Relaxed structures: P42/mnm ZnF2(100) on Fm-3m SrS(100)

4 cells of ZnF2(100) on 3 of SrS(100), with [001] along [001]; the film is strained by −3.5% and −3.8% in the plane and +5.3% along its normal. The learned potential PET-MAD placed the film on the substrate, for up to three pairs of terminations. DFT then relaxed up to 6 Å on each side of the interface, with the rest of the substrate held and the rest of the film rigid, and the same atoms of each slab alone.

The interface (64 F, 18 S, 18 Sr and 32 Zn atoms), relaxed in r2SCAN+rVV10:
132
Lattice="4.2603 4.2603 0 -8.5205 4.2603 0 0 0 50.4" pbc="T T F"
S 0.004 0.003 7.108
S -4.257 4.264 7.108
S 0.004 4.264 7.108
Sr -2.126 2.133 7.154
Sr -6.387 6.393 7.154
Sr -2.126 6.393 7.154
Sr 0.005 0.004 10.095
S -2.127 2.134 10.111
S 2.133 2.134 10.111
Sr -4.255 4.264 10.095
Sr 0.005 4.264 10.095
S -2.127 6.395 10.111
S 0 0 13.118
Sr -2.13 2.13 13.118
Sr 2.13 2.13 13.118
S -4.26 4.26 13.118
S 0 4.26 13.118
Sr -2.13 6.39 13.118
Sr 0 0 16.13
S -2.13 2.13 16.13
S 2.13 2.13 16.13
Sr -4.26 4.26 16.13
Sr 0 4.26 16.13
S -2.13 6.39 16.13
Sr 2.125 2.133 19.112
S -0.016 4.273 19.127
Sr -2.132 6.392 19.081
Sr -2.096 2.094 19.167
S -4.233 4.233 19.161
S -4.244 8.502 19.168
S 2.031 2.224 21.952
S -2.016 6.278 22.005
Sr 0.02 4.233 22.104
Sr -4.383 4.386 22.124
S -2.009 1.999 22.316
Sr -4.151 8.408 22.346
F -6.209 4.213 23.957
F -4.208 6.24 23.957
F -1.54 4.083 24.404
F 0.167 5.837 24.423
Zn -2.074 6.36 24.379
Zn -2.106 2.113 24.675
Zn -5.056 5.081 25.308
Zn 0.204 4.069 25.41
F -0.168 2.195 25.659
F 2.076 4.447 25.65
F -5.422 3.219 25.992
F -3.175 5.437 25.97
F -2.767 2.788 26.587
F -6.066 6.087 26.582
F -3.907 8.178 26.629
F -0.581 4.862 26.961
Zn 0.695 1.372 27.454
Zn 2.902 3.584 27.458
Zn -4.55 2.475 27.578
Zn -2.454 4.571 27.576
F 1.086 3.191 28.301
F -1.079 1.098 28.371
F -4.242 4.266 28.398
F -2.073 6.352 28.478
F -1.581 3.713 29.142
F -6.893 4.793 29.068
F 0.565 5.861 29.143
F -4.776 6.913 29.072
Zn -1.929 1.947 29.977
Zn 0.201 4.078 29.977
Zn -5.124 5.143 29.977
Zn -2.994 7.273 29.977
F -0.22 2.372 30.946
F -5.545 3.437 30.946
F 1.91 4.502 30.946
F -3.415 5.567 30.946
F -2.882 2.904 31.474
F -0.752 5.034 31.474
F -6.078 6.099 31.474
F -3.947 8.229 31.474
Zn 0.734 1.413 32.442
Zn -4.591 2.478 32.442
Zn 2.864 3.543 32.442
Zn -2.461 4.608 32.442
F -0.973 0.986 33.414
F 1.157 3.116 33.414
F -4.168 4.181 33.414
F -2.038 6.312 33.414
F -1.506 3.65 33.937
F -6.831 4.715 33.937
F 0.624 5.78 33.937
F -4.701 6.845 33.937
Zn -1.929 1.947 34.908
Zn 0.201 4.078 34.908
Zn -5.124 5.143 34.908
Zn -2.994 7.273 34.908
F -0.22 2.372 35.876
F -5.545 3.437 35.876
F 1.91 4.502 35.876
F -3.415 5.567 35.876
F -2.882 2.904 36.405
F -0.752 5.034 36.405
F -6.078 6.099 36.405
F -3.947 8.229 36.405
Zn 0.734 1.413 37.373
Zn -4.591 2.478 37.373
Zn 2.864 3.543 37.373
Zn -2.461 4.608 37.373
F -1.026 1.043 38.269
F 1.104 3.173 38.269
F -4.221 4.238 38.269
F -2.091 6.368 38.269
F -1.56 3.711 38.94
F -6.885 4.776 38.94
F 0.57 5.841 38.94
F -4.755 6.906 38.94
Zn -1.921 1.942 39.83
Zn 0.209 4.072 39.83
Zn -5.116 5.138 39.83
Zn -2.986 7.268 39.83
F -0.122 2.273 40.681
F -5.448 3.338 40.681
F 2.008 4.403 40.681
F -3.318 5.468 40.681
F -2.754 2.774 41.458
F -0.624 4.904 41.458
F -5.949 5.969 41.458
F -3.819 8.099 41.458
Zn 0.718 1.434 42.294
Zn -4.608 2.499 42.294
Zn 2.848 3.564 42.294
Zn -2.478 4.629 42.294
F -0.806 0.827 43.286
F 1.324 2.957 43.286
F -4.001 4.022 43.286
F -1.871 6.152 43.286

The strained slab of P42/mnm ZnF2(100) alone (64 F and 32 Zn atoms), relaxed in r2SCAN+rVV10:
96
Lattice="4.2603 4.2603 0 -8.5205 4.2603 0 0 0 33.6" pbc="T T F"
F -1.315 3.463 7.187
F -6.64 4.528 7.187
F 0.816 5.593 7.187
F -4.51 6.658 7.187
Zn -1.92 1.938 8.178
Zn 0.21 4.068 8.178
Zn -5.115 5.133 8.178
Zn -2.985 7.263 8.178
F -0.067 2.214 9.011
F -5.393 3.279 9.011
F 2.063 4.344 9.011
F -3.263 5.409 9.011
F -2.762 2.778 9.793
F -0.632 4.908 9.793
F -5.958 5.973 9.793
F -3.827 8.104 9.793
Zn 0.765 1.382 10.643
Zn -4.56 2.447 10.643
Zn 2.895 3.513 10.643
Zn -2.43 4.577 10.643
F -1.004 1.02 11.535
F 1.127 3.15 11.535
F -4.199 4.215 11.535
F -2.068 6.346 11.535
F -1.535 3.679 12.205
F -6.86 4.744 12.205
F 0.595 5.809 12.205
F -4.73 6.874 12.205
Zn -1.905 1.919 13.104
Zn 0.225 4.049 13.104
Zn -5.1 5.114 13.104
Zn -2.97 7.244 13.104
F -0.197 2.343 14.073
F -5.522 3.408 14.073
F 1.934 4.473 14.073
F -3.392 5.538 14.073
F -2.859 2.875 14.601
F -0.729 5.005 14.601
F -6.054 6.07 14.601
F -3.924 8.2 14.601
Zn 0.758 1.384 15.569
Zn -4.568 2.449 15.569
Zn 2.888 3.514 15.569
Zn -2.437 4.58 15.569
F -0.949 0.957 16.541
F 1.181 3.088 16.541
F -4.145 4.153 16.541
F -2.014 6.283 16.541
F -1.482 3.621 17.064
F -6.808 4.686 17.064
F 0.648 5.751 17.064
F -4.678 6.816 17.064
Zn -1.905 1.919 18.035
Zn 0.225 4.049 18.035
Zn -5.1 5.114 18.035
Zn -2.97 7.244 18.035
F -0.197 2.343 19.003
F -5.522 3.408 19.003
F 1.934 4.473 19.003
F -3.392 5.538 19.003
F -2.859 2.875 19.532
F -0.729 5.005 19.532
F -6.054 6.07 19.532
F -3.924 8.2 19.532
Zn 0.758 1.384 20.5
Zn -4.568 2.449 20.5
Zn 2.888 3.514 20.5
Zn -2.437 4.58 20.5
F -1.002 1.014 21.396
F 1.128 3.144 21.396
F -4.197 4.209 21.396
F -2.067 6.339 21.396
F -1.536 3.682 22.067
F -6.862 4.747 22.067
F 0.594 5.812 22.067
F -4.731 6.877 22.067
Zn -1.897 1.914 22.957
Zn 0.233 4.044 22.957
Zn -5.092 5.109 22.957
Zn -2.962 7.239 22.957
F -0.099 2.244 23.808
F -5.424 3.309 23.808
F 2.031 4.374 23.808
F -3.294 5.439 23.808
F -2.73 2.745 24.585
F -0.6 4.875 24.585
F -5.925 5.94 24.585
F -3.795 8.07 24.585
Zn 0.741 1.405 25.421
Zn -4.584 2.47 25.421
Zn 2.871 3.535 25.421
Zn -2.454 4.6 25.421
F -0.782 0.798 26.413
F 1.348 2.928 26.413
F -3.977 3.993 26.413
F -1.847 6.123 26.413
